Relaxed surfaces of Zr2O (P-31m)

Miller indices refer to the conventional cell with roughly a = 5.6 Å, c = 5.2 Å. A slab's termination, or an adsorbate's site, needn't be the most stable one. Unless it was free, the lattice is the bulk crystal's, which may come from another functional.

A (11-21) slab (30 O and 60 Zr atoms), relaxed in r2SCAN:
90
Lattice="7.6704 0 0 -2.945 15.0554 0 0 0 27.3824" pbc="T T F"
O -2.943 15.052 7.78
Zr -1.455 13.819 8.5
Zr 5.664 3.79 8.629
O 0.256 4.006 8.634
O 2.298 6.493 8.585
Zr 2.131 8.762 8.623
O -1.176 11.551 8.558
O 0.856 14.009 8.604
Zr 3.552 1.176 8.705
Zr 0.092 6.247 8.697
Zr 4.27 11.309 8.701
Zr 0.454 1.716 8.898
Zr 3.141 14.269 8.9
Zr 4.541 6.625 8.994
Zr -0.883 9.317 8.993
Zr 2.538 4.238 9.066
Zr 1.052 11.755 9.054
O 4.088 2.934 9.978
O 2.638 10.475 9.973
Zr 5.701 1.619 10.961
Zr 0.098 4.143 11.025
Zr 2.173 6.631 11.03
Zr 4.217 9.159 11.01
Zr -1.357 11.64 11.021
Zr 0.685 14.156 11.014
O 0.288 1.864 11.184
O 4.467 6.901 11.217
O -1.183 9.346 11.215
O 2.952 14.405 11.183
Zr 2.553 2.094 11.425
Zr 4.647 4.597 11.432
Zr -0.946 7.1 11.448
Zr 1.103 9.623 11.43
Zr 3.149 12.149 11.422
Zr -2.431 14.628 11.387
O -0.882 13.349 12.438
O 0.606 5.824 12.479
Zr 0.072 2.034 13.472
Zr 2.167 4.536 13.489
Zr 4.234 7.056 13.502
Zr -1.377 9.552 13.502
Zr 0.678 12.065 13.486
Zr 2.737 14.584 13.473
O 2.343 2.253 13.693
O 4.449 4.786 13.69
O 0.896 9.786 13.69
O 2.951 12.309 13.693
Zr 4.624 2.503 13.894
Zr -0.951 5.005 13.91
Zr 1.11 7.511 13.909
Zr 3.169 10.029 13.897
Zr -2.447 12.542 13.88
Zr -0.387 15.038 13.881
O 6.186 1.215 14.904
O 4.728 8.746 14.944
Zr -2.878 14.995 15.935
Zr 2.144 2.442 15.95
Zr 4.238 4.945 15.957
Zr -1.393 7.467 15.996
Zr 0.697 9.945 15.961
Zr 2.743 12.472 15.952
O 2.324 0.138 16.165
O 6.503 5.175 16.199
O 0.894 7.689 16.199
O 5.03 12.748 16.167
Zr 4.618 0.408 16.352
Zr 6.694 2.896 16.357
Zr 1.091 5.42 16.421
Zr 3.162 7.939 16.369
Zr 5.204 10.454 16.361
Zr -0.371 12.935 16.372
O 2.703 4.105 17.404
O 1.208 11.619 17.41
Zr 4.253 2.801 18.317
Zr 2.795 10.34 18.329
Zr 2.25 0.414 18.388
Zr 4.73 12.777 18.389
Zr 6.338 5.323 18.484
Zr 0.705 7.826 18.482
Zr 6.699 0.792 18.686
O 6.535 3.034 18.748
Zr 3.239 5.863 18.678
Zr -0.423 10.786 18.681
O 4.494 0.546 18.797
Zr 1.128 3.25 18.754
O 2.991 8.086 18.778
O 5.022 10.544 18.824
Zr 1.716 13.332 18.759
Zr 5.301 8.276 18.883
O -0.881 7.043 19.602

A (2-1-11) slab (15 O and 30 Zr atoms), relaxed in r2SCAN:
45
Lattice="7.6704 0 0 1.4725 7.5277 0 0 0 27.3824" pbc="T T F"
O 3.229 6.785 7.78
Zr 1.718 5.58 8.502
O 7.121 5.803 8.546
Zr 5.866 0.503 8.717
Zr 3.737 3.041 8.675
Zr 1.282 0.95 8.941
Zr 4.85 6.047 8.891
Zr 6.84 3.597 9.012
O 5.334 2.262 10.006
O 3.268 4.808 9.957
Zr 3.711 0.925 10.981
Zr 1.672 3.456 11.006
Zr 7.272 5.964 10.994
O 1.453 1.214 11.193
Zr 6.886 1.467 11.441
Zr 4.815 3.97 11.435
Zr 2.737 6.474 11.413
O 5.301 0.16 12.471
O 1.172 5.166 12.459
Zr 1.657 1.364 13.469
Zr 7.262 3.869 13.472
Zr 5.199 6.378 13.481
O 5.011 4.126 13.691
Zr 4.823 1.873 13.902
Zr 2.76 4.382 13.91
Zr 8.365 6.888 13.913
O 3.248 0.564 14.911
O 1.179 3.086 14.924
Zr 5.207 4.281 15.947
Zr 3.136 6.784 15.941
Zr 7.285 1.778 15.969
O 8.569 7.037 16.189
Zr 2.75 2.287 16.389
Zr 8.349 4.796 16.376
Zr 6.311 7.327 16.402
O 6.754 3.444 17.425
O 4.687 5.989 17.376
Zr 3.182 4.655 18.371
Zr 8.74 7.301 18.441
Zr 5.172 2.204 18.491
Zr 2.684 0.221 18.665
Zr 6.285 5.21 18.708
O 2.901 2.449 18.836
Zr 0.634 2.672 18.881
O 6.793 1.466 19.602

A (0001) slab (9 O and 18 Zr atoms), relaxed in r2SCAN:
27
Lattice="5.6297 0 0 -2.8148 4.8755 0 0 0 30.6292" pbc="T T F"
O 2.815 1.625 7.841
Zr 3.758 0.075 8.845
Zr 1.001 1.583 8.845
Zr 3.685 3.217 8.845
O 0 0 10.172
Zr 1.877 0.004 11.384
Zr 4.688 1.623 11.384
Zr 1.88 3.248 11.384
O 2.815 1.625 12.696
O 0 3.25 12.707
Zr 0.936 1.623 14.028
Zr -1.877 3.253 14.028
Zr 0.941 4.874 14.028
O 0 0 15.315
Zr 1.874 0.001 16.601
Zr 4.692 1.622 16.601
Zr 1.879 3.252 16.601
O 2.815 1.625 17.923
O 0 3.25 17.933
Zr 0.934 1.627 19.245
Zr -1.873 3.252 19.245
Zr 0.938 4.871 19.245
O 0 0 20.457
Zr -0.871 1.658 21.785
Zr 1.814 3.292 21.785
Zr -0.943 4.8 21.785
O 0 3.25 22.788

A (10-10) slab (9 O and 18 Zr atoms), relaxed in r2SCAN:
27
Lattice="5.2097 0 0 0 5.6297 0 0 0 28.0012" pbc="T T F"
Zr 3.765 1.771 7.636
Zr 1.445 3.859 7.636
O 2.605 0 7.677
O 0 2.815 9.017
Zr 1.256 0.953 9.115
Zr 3.954 4.677 9.115
O 2.605 0 10.755
Zr 3.91 1.877 10.751
Zr 1.299 3.753 10.751
Zr 1.284 0.935 12.38
O 2.605 2.815 12.383
Zr 3.925 4.695 12.38
O 0 0 14.001
Zr 3.922 1.883 14.001
Zr 1.288 3.747 14.001
Zr 1.284 0.935 15.621
O 2.605 2.815 15.618
Zr 3.925 4.695 15.621
O 2.605 0 17.246
Zr 3.91 1.877 17.25
Zr 1.299 3.753 17.25
Zr 1.256 0.953 18.887
Zr 3.954 4.677 18.887
O 0 2.815 18.985
O 2.605 0 20.324
Zr 3.765 1.771 20.365
Zr 1.445 3.859 20.365

A (10-11) slab (18 O and 36 Zr atoms), relaxed in r2SCAN:
54
Lattice="7.6704 0 0 3.5384 10.4738 0 0 0 25.6793" pbc="T T F"
O 3.509 9.951 7.604
Zr 9.443 8.9 7.89
Zr 3.949 3.588 7.97
O 1.83 4.016 8.123
O 7.316 9.214 8.172
Zr 7.329 3.807 8.496
Zr 5.114 9.046 8.457
Zr 4.043 0.618 9.12
Zr 2.029 5.88 9.088
Zr 7.169 0.743 9.409
Zr 5.067 5.96 9.544
Zr 1.962 2.798 10.165
Zr 7.594 8.013 10.185
O 5.347 8.104 10.414
O 7.325 2.883 10.475
Zr 5.092 2.998 10.778
Zr 3.042 8.269 10.787
O 3.519 1.401 11.133
O 9.149 6.643 11.102
Zr 5.484 10.248 11.338
Zr 7.595 5.004 11.373
O 5.33 5.122 11.631
O 10.886 10.382 11.607
Zr 3.047 5.249 11.967
Zr 8.641 10.473 11.952
Zr 7.576 1.977 12.534
Zr 5.529 7.218 12.531
Zr 3.021 2.207 13.148
Zr 8.643 7.447 13.146
Zr 5.502 4.176 13.712
Zr 3.447 9.426 13.728
O 3.219 4.302 14.049
O 8.872 9.517 14.072
Zr 8.625 4.421 14.307
Zr 6.604 9.65 14.342
O 5.03 8.024 14.546
O 7.07 2.781 14.578
Zr 5.507 1.156 14.892
Zr 3.457 6.427 14.902
O 8.894 6.542 15.204
O 3.202 1.32 15.265
Zr 0.956 1.411 15.494
Zr 6.588 6.626 15.514
Zr 3.483 3.465 16.135
Zr 9.051 8.681 16.27
Zr 6.52 3.545 16.591
Zr 4.506 8.806 16.559
Zr 3.436 0.378 17.222
Zr 8.891 5.617 17.183
O 1.233 0.211 17.508
O 6.719 5.409 17.556
Zr 4.601 5.836 17.709
Zr 6.777 0.524 17.789
O 8.579 9.948 18.076

A (11-21) slab (15 O and 30 Zr atoms), relaxed in r2SCAN with the first 18 atoms held:
45
Lattice="7.6704 0 0 1.4725 7.5277 0 0 0 26.3429" pbc="T T F"
O 7.67 6.315 11.414
Zr 0.088 0.073 12.453
Zr 5.693 2.583 12.454
Zr 3.628 5.091 12.454
O 7.967 2.349 12.652
O 3.835 7.368 12.652
Zr 8.175 4.627 12.849
Zr 6.11 7.134 12.849
Zr 2.571 2.117 12.851
O 4.132 3.402 13.89
Zr 7.76 2.177 14.931
Zr 5.693 4.687 14.929
Zr 3.627 7.197 14.931
O 7.967 4.455 15.128
O 5.901 6.964 15.128
Zr 4.636 1.713 15.326
Zr 2.571 4.221 15.326
Zr 8.176 6.731 15.327
O 5.866 0.586 7.533
O 1.701 5.644 7.533
Zr 3.611 0.831 7.586
Zr 1.509 3.384 7.586
Zr 7.158 5.894 7.637
Zr 6.158 2.808 7.94
Zr 3.938 5.504 7.94
Zr 0.462 0.381 8.005
O 2.03 1.671 8.923
Zr 5.705 0.48 9.979
Zr 3.612 2.974 9.958
Zr 1.567 5.507 9.979
O 5.874 2.78 10.164
O 3.856 5.231 10.164
Zr 2.561 0.004 10.383
Zr 0.496 2.512 10.383
Zr 6.118 5.037 10.389
O 0.63 0.519 16.372
Zr 2.207 1.817 17.277
Zr 7.774 4.313 17.418
Zr 5.725 6.802 17.418
Zr 6.675 1.365 17.648
Zr 2.621 6.289 17.648
O 4.444 1.578 17.722
O 2.402 4.059 17.722
Zr 4.7 3.869 17.824
O 6.188 5.095 18.543

A (21-31) slab (36 O and 72 Zr atoms), relaxed in r2SCAN:
108
Lattice="11.0554 0 0 -3.6903 14.8903 0 0 0 25.4236" pbc="T T F"
O 1.97 8.2 7.705
O 11.004 0.018 7.812
O 3.846 0.739 7.763
Zr 3.307 2.792 7.838
Zr 1.382 10.216 7.835
Zr 2.873 6.222 8.022
Zr 1.031 13.667 8.026
Zr 0.429 4.32 8.31
Zr -1.465 11.764 8.377
Zr 1.926 0.062 8.557
Zr 0.17 7.415 8.645
O 9.401 3.604 8.839
O 7.501 11.055 8.764
Zr 6.759 13.201 8.788
Zr 8.631 5.699 9.005
Zr 10.223 1.487 9.078
O 2.511 4.33 9.191
Zr 8.321 8.921 9.167
O 0.635 11.78 9.199
Zr 5.717 7.067 9.425
O 6.627 5.009 9.519
O 4.775 12.438 9.504
Zr 3.865 14.477 9.48
Zr 7.409 2.864 9.74
Zr 5.578 10.317 9.733
Zr 2.823 8.523 9.946
Zr 4.682 1.076 9.957
Zr 2.711 11.734 10.149
Zr 4.569 4.297 10.162
Zr 1.839 2.533 10.537
Zr 0.009 9.992 10.58
O 2.629 0.382 10.707
Zr 1.654 5.687 10.838
O 0.763 7.826 10.757
Zr -0.178 13.161 10.821
O 6.741 1.096 10.914
O 4.88 8.537 10.89
Zr 10.04 3.92 11.147
Zr 8.187 11.334 11.112
O -0.202 1.785 11.274
O -2.024 9.202 11.288
Zr -3.099 14.527 11.41
Zr -1.254 7.079 11.487
Zr 7.18 5.319 11.741
Zr 5.33 12.763 11.695
Zr 8.795 1.044 11.959
Zr 6.94 8.477 11.952
Zr 4.3 6.751 12.273
Zr 2.455 14.196 12.292
O 5.104 4.615 12.4
O 3.261 12.057 12.4
Zr 5.935 2.472 12.544
Zr 4.072 9.918 12.524
O 7.361 12.76 12.672
O 9.215 5.318 12.752
Zr 3.275 0.717 12.879
Zr 1.448 8.161 12.9
O 2.259 6.021 13.024
O 0.416 13.463 13.024
Zr 3.065 3.882 13.132
Zr 1.22 11.327 13.151
Zr 0.416 2.144 13.464
Zr -1.42 9.601 13.471
Zr 0.19 5.316 13.728
Zr -1.66 12.76 13.682
Zr 6.774 10.999 13.936
Zr 8.619 3.551 14.014
O 9.412 1.403 14.15
O 7.544 8.876 14.136
Zr 8.388 6.744 14.312
Zr 6.535 14.158 14.277
O 2.469 2.093 14.51
O 0.639 9.541 14.533
Zr 5.698 4.918 14.602
Zr 3.866 12.392 14.586
O 6.581 2.806 14.716
O 4.757 10.253 14.667
Zr 5.511 8.087 14.843
Zr 7.371 0.655 14.887
Zr 2.809 6.344 15.274
Zr 0.951 13.781 15.262
Zr 4.528 2.112 15.467
Zr 2.697 9.555 15.478
Zr 1.802 0.324 15.684
Zr -0.058 7.762 15.691
Zr 1.655 3.601 15.944
O 0.745 5.641 15.92
O -1.107 13.07 15.904
Zr -0.197 11.012 15.999
O 4.884 6.298 16.225
O 3.009 13.748 16.233
Zr 10.042 1.701 16.346
Zr 8.254 9.157 16.257
Zr 7.944 12.379 16.418
Zr 9.816 4.877 16.636
O 7.175 14.475 16.585
O 9.074 7.024 16.659
Zr 5.35 10.664 16.779
Zr 7.285 3.126 16.867
Zr 6.985 6.315 17.046
Zr 5.091 13.759 17.113
Zr 4.489 4.411 17.398
Zr 2.647 11.856 17.402
Zr 5.903 0.397 17.586
O 9.262 3.17 17.612
Zr 4.138 7.863 17.588
O 5.364 2.45 17.661
O 3.55 9.879 17.718

A (21-31) slab (18 O and 36 Zr atoms), relaxed in r2SCAN with the first 22 atoms held:
54
Lattice="7.6704 0 0 2.6594 10.7308 0 0 0 25.2722" pbc="T T F"
O 7.967 2.668 10.685
Zr 2.571 2.941 10.823
O 8.264 6.812 10.975
Zr 6.286 10.684 11.126
O 5.901 0.226 11.264
Zr 0.505 0.498 11.404
Zr 4.221 8.244 11.705
Zr 8.768 8.787 11.982
Zr 2.154 5.802 12.282
O 4.429 6.074 12.422
Zr 6.703 6.347 12.56
O 4.725 10.219 12.712
Zr 7.759 3.36 12.863
O 2.363 3.633 13.001
Zr 4.637 3.905 13.141
Zr 5.694 0.92 13.442
Zr 2.57 1.463 13.719
Zr 6.286 9.208 14.02
O 8.561 9.48 14.16
Zr 3.165 9.753 14.298
O 6.198 2.894 14.449
Zr 4.22 6.766 14.601
Zr 5.78 3.883 7.839
O 7.902 3.924 7.765
O 2.656 10.694 7.802
Zr 2.348 4.298 8.038
Zr 3.591 1.426 8.358
Zr 8.105 1.887 8.547
Zr 4.174 9.749 8.796
O 6.455 9.964 8.838
Zr 8.728 10.267 9.08
O 4.093 3.468 9.191
Zr 2.235 7.269 9.499
O 4.438 7.636 9.524
Zr 6.683 7.88 9.768
Zr 7.778 4.818 9.956
Zr 4.62 5.451 10.178
Zr 5.684 2.389 10.524
O 6.517 7.078 14.7
Zr 8.804 7.304 14.882
Zr 2.182 4.241 15.268
Zr 6.696 4.903 15.474
Zr 7.769 1.83 15.665
O 2.381 2.079 15.915
Zr 4.603 2.449 15.98
O 2.704 6.239 16.244
Zr 8.444 10.232 16.27
Zr 5.212 10.703 16.47
O 3.008 10.478 16.643
Zr 6.279 7.746 16.819
Zr 3.18 8.266 17.133
Zr 4.444 5.421 17.408
Zr 8.682 5.854 17.598
O 6.577 5.794 17.729

A (2-1-11) slab (15 O and 30 Zr atoms), relaxed in r2SCAN with the first 18 atoms held:
45
Lattice="7.6704 0 0 1.4725 7.5277 0 0 0 26.3601" pbc="T T F"
Zr 5.789 0.555 11
Zr 3.723 3.065 10.999
Zr 1.655 5.574 11
O 7.077 5.827 11.215
Zr 1.288 1.061 11.431
Zr 6.893 3.571 11.429
Zr 4.828 6.079 11.429
O 5.308 2.265 12.453
O 3.242 4.774 12.453
Zr 3.721 0.96 13.477
Zr 1.657 3.468 13.477
Zr 7.261 5.978 13.475
O 1.472 1.212 13.691
Zr 6.894 1.465 13.906
Zr 4.827 3.974 13.907
Zr 2.761 6.485 13.906
O 5.308 0.16 14.929
O 1.176 5.178 14.929
O 7.32 3.886 7.771
O 5.219 6.438 7.771
Zr 5.832 2.744 8.602
O 3.569 2.939 8.564
Zr 3.813 5.196 8.602
Zr 0.15 0.123 8.731
Zr 3.357 0.653 8.884
Zr 1.285 3.169 8.884
Zr 6.868 5.655 8.891
O 7.406 1.913 9.978
O 3.299 6.901 9.978
Zr 1.671 1.376 15.941
Zr 7.269 3.877 15.962
Zr 5.201 6.389 15.962
O 5.016 4.13 16.181
Zr 4.822 1.876 16.382
Zr 2.767 4.372 16.382
Zr 8.353 6.877 16.393
O 3.227 0.546 17.397
O 1.155 3.062 17.397
Zr 7.301 1.722 18.373
Zr 5.233 4.308 18.412
Zr 3.092 6.834 18.373
Zr 2.731 2.249 18.746
Zr 8.333 4.772 18.747
Zr 6.283 7.262 18.747
O 8.507 7.004 18.828

A (3-1-21) slab (36 O and 72 Zr atoms), relaxed in r2SCAN:
108
Lattice="11.0554 0 0 3.6903 14.8903 0 0 0 25.4236" pbc="T T F"
O 10.873 0.234 7.58
Zr 0.636 2.057 7.758
Zr 2.463 9.417 7.82
Zr 9.22 3.863 8.134
O 5.936 6.783 8.132
O 7.765 14.229 8.133
Zr 11.099 11.321 8.155
Zr 9.012 0.707 8.299
Zr 10.86 8.197 8.312
Zr 6.336 2.456 8.707
Zr 8.224 9.894 8.709
O 11.25 3.864 8.95
Zr 7.887 6.768 8.872
Zr 9.723 14.209 8.874
Zr 3.406 1.109 9.002
Zr 5.252 8.562 8.985
O 13.098 11.268 8.999
O 4.321 3.219 9.122
O 6.194 10.637 9.106
Zr 5.123 5.302 9.36
Zr 6.968 12.73 9.352
O 8.374 2.461 9.596
O 10.247 9.914 9.62
Zr 4.268 14.574 9.619
Zr 2.438 7.197 9.806
Zr 2.274 3.898 9.868
Zr 4.098 11.308 9.863
Zr 10.627 5.667 10.215
Zr 12.462 13.112 10.277
Zr 10.443 2.45 10.579
O 4.54 7.092 10.625
Zr 12.267 9.929 10.645
O 6.342 14.516 10.608
Zr 7.77 4.302 10.839
Zr 9.607 11.749 10.863
O 8.634 6.393 10.988
O 10.463 13.842 11.004
Zr 7.575 1.056 11.164
O 1.62 5.649 11.217
Zr 9.447 8.492 11.176
O 3.493 13.104 11.192
Zr 4.912 2.855 11.382
Zr 6.767 10.28 11.369
Zr 6.564 7.09 11.701
Zr 8.402 14.553 11.691
Zr 2.047 1.439 11.938
Zr 3.894 8.914 11.979
Zr 3.679 5.657 12.243
Zr 5.533 13.08 12.224
O 6.965 2.839 12.449
O 8.818 10.276 12.449
Zr 12.07 7.452 12.618
Zr 13.922 14.874 12.576
O 11.054 2.117 12.692
O 12.902 9.585 12.732
Zr 11.886 4.25 12.805
Zr 13.724 11.718 12.848
O 4.083 1.426 12.975
O 5.936 8.863 12.975
Zr 9.221 6.045 13.181
Zr 11.057 13.512 13.2
Zr 9.007 2.788 13.445
Zr 10.853 10.263 13.485
Zr 6.337 4.612 13.723
Zr 8.189 12.04 13.733
Zr 7.989 8.847 14.042
Zr 6.133 1.422 14.055
Zr 3.453 3.21 14.247
O 11.28 6.054 14.206
O 13.098 13.488 14.231
Zr 5.325 10.646 14.26
O 4.266 5.309 14.435
O 6.128 12.751 14.419
Zr 5.13 7.4 14.585
Zr 6.983 14.844 14.561
Zr 0.633 1.773 14.779
O 8.361 4.61 14.799
Zr 2.458 9.253 14.845
O 10.249 12.077 14.816
Zr 4.129 13.48 15.147
Zr 2.273 6.035 15.208
Zr 8.802 0.395 15.561
Zr 10.463 4.505 15.617
Zr 10.626 7.804 15.556
O 2.653 1.788 15.804
O 4.527 9.241 15.828
Zr 12.323 12.018 15.805
Zr 7.778 6.4 16.064
Zr 9.623 13.862 16.071
O 6.706 1.065 16.318
O 8.579 8.483 16.302
O 10.858 0.434 16.425
Zr 7.648 3.14 16.439
Zr 9.494 10.593 16.422
O 12.706 7.838 16.474
Zr 6.868 12.383 16.55
Zr 5.014 4.934 16.552
Zr 4.676 1.808 16.714
Zr 6.565 9.246 16.716
Zr 2.04 3.505 17.111
Zr 3.889 10.995 17.124
Zr 1.801 0.381 17.269
O 6.965 4.919 17.291
Zr 3.681 7.839 17.29
O 8.826 12.363 17.29
Zr 10.438 2.285 17.603
Zr 12.264 9.646 17.666
O 13.083 11.468 17.844

A (30-31) slab (21 O and 42 Zr atoms), relaxed in r2SCAN:
63
Lattice="5.6297 0 0 2.8148 16.372 0 0 0 25.8599" pbc="T T F"
O 5.18 1.424 7.675
Zr 3.812 2.846 8.038
Zr 6.67 8.325 8.129
Zr 3.927 13.706 8.083
O 5.694 14.796 8.357
Zr 7.42 16.046 8.649
Zr 1.69 5.246 8.771
Zr 4.589 10.592 8.825
O 5.65 6.653 9.062
O 2.881 12.025 9.052
Zr 0.903 2.281 9.268
Zr 6.625 13.136 9.441
Zr 3.741 7.724 9.481
O 2.79 3.593 9.788
Zr 4.695 4.829 10.197
Zr 4.669 15.654 10.187
Zr 1.919 10.206 10.275
O 5.602 0.512 10.5
O 5.676 11.431 10.583
Zr 3.727 1.82 10.942
Zr 6.604 7.278 11.029
Zr 3.792 12.725 11.024
O 2.821 8.501 11.451
Zr 1.857 4.285 11.718
Zr 7.473 15.157 11.748
Zr 4.697 9.719 11.816
O 2.802 0.073 12.112
O 5.61 5.535 12.181
Zr 0.917 1.331 12.464
Zr 3.772 6.789 12.567
Zr 6.588 12.216 12.558
O 2.815 13.468 12.93
Zr 4.673 3.775 13.293
Zr 4.672 14.72 13.302
Zr 1.898 9.234 13.396
O 2.834 5.029 13.679
O 5.643 10.492 13.748
Zr 3.747 0.846 14.044
Zr 6.588 6.279 14.142
Zr 3.787 11.779 14.112
O 5.623 2.063 14.409
Zr 1.84 3.286 14.831
Zr 7.467 14.211 14.836
Zr 4.717 8.745 14.918
O 5.583 15.505 15.277
O 2.843 10.052 15.36
Zr 0.896 0.358 15.585
Zr 3.749 5.735 15.663
Zr 6.591 11.282 15.673
O 5.655 6.972 16.072
Zr 4.704 2.841 16.379
Zr 4.634 13.8 16.419
Zr 1.911 8.284 16.592
O 2.794 3.912 16.798
O 2.749 14.912 16.808
Zr 6.67 16.344 17.035
Zr 1.125 5.318 17.089
Zr 3.839 10.89 17.211
O 5.565 12.14 17.503
Zr 1.775 2.239 17.731
Zr 4.633 7.719 17.822
Zr 7.332 13.23 17.777
O 3.265 9.141 18.185

A (2-1-12) slab (18 O and 36 Zr atoms), relaxed in r2SCAN:
54
Lattice="7.6704 0 0 0 9.7509 0 0 0 25.1708" pbc="T T F"
Zr 4.137 0 7.635
Zr 3.982 3.278 7.641
Zr 3.982 6.473 7.641
O 5.777 4.875 7.67
O 1.863 3.271 7.929
O 1.863 6.48 7.929
Zr 7.003 0 8.191
Zr 7.268 3.289 8.181
Zr 7.268 6.462 8.181
Zr 1.964 1.59 9.341
Zr 1.964 8.161 9.341
Zr 1.935 4.875 9.433
O 7.361 1.638 9.686
O 7.361 8.113 9.686
O 3.534 0 9.773
Zr 5.073 1.648 10.034
Zr 5.151 4.875 10.014
Zr 5.073 8.103 10.034
Zr 7.56 0 11.304
Zr 7.587 3.234 11.316
Zr 7.587 6.517 11.316
O 5.327 3.261 11.624
O 1.491 4.875 11.623
O 5.327 6.49 11.624
Zr 3.018 0 11.944
Zr 3.054 3.26 11.956
Zr 3.054 6.491 11.956
Zr 5.496 1.615 13.214
Zr 5.532 4.875 13.227
Zr 5.496 8.136 13.214
O 7.058 0 13.548
O 3.223 1.615 13.547
O 3.223 8.136 13.547
Zr 0.962 1.641 13.855
Zr 0.99 4.875 13.867
Zr 0.962 8.11 13.855
Zr 3.476 3.227 15.137
Zr 3.476 6.524 15.137
Zr 3.398 0 15.156
O 5.015 4.875 15.398
O 1.188 3.237 15.485
O 1.188 6.514 15.485
Zr 6.615 0 15.737
Zr 6.585 3.286 15.83
Zr 6.585 6.465 15.83
Zr 1.281 1.586 16.989
Zr 1.546 4.875 16.979
Zr 1.281 8.165 16.989
O 6.687 1.605 17.241
O 6.687 8.146 17.241
O 2.773 0 17.5
Zr 4.567 1.597 17.53
Zr 4.412 4.875 17.536
Zr 4.567 8.154 17.53
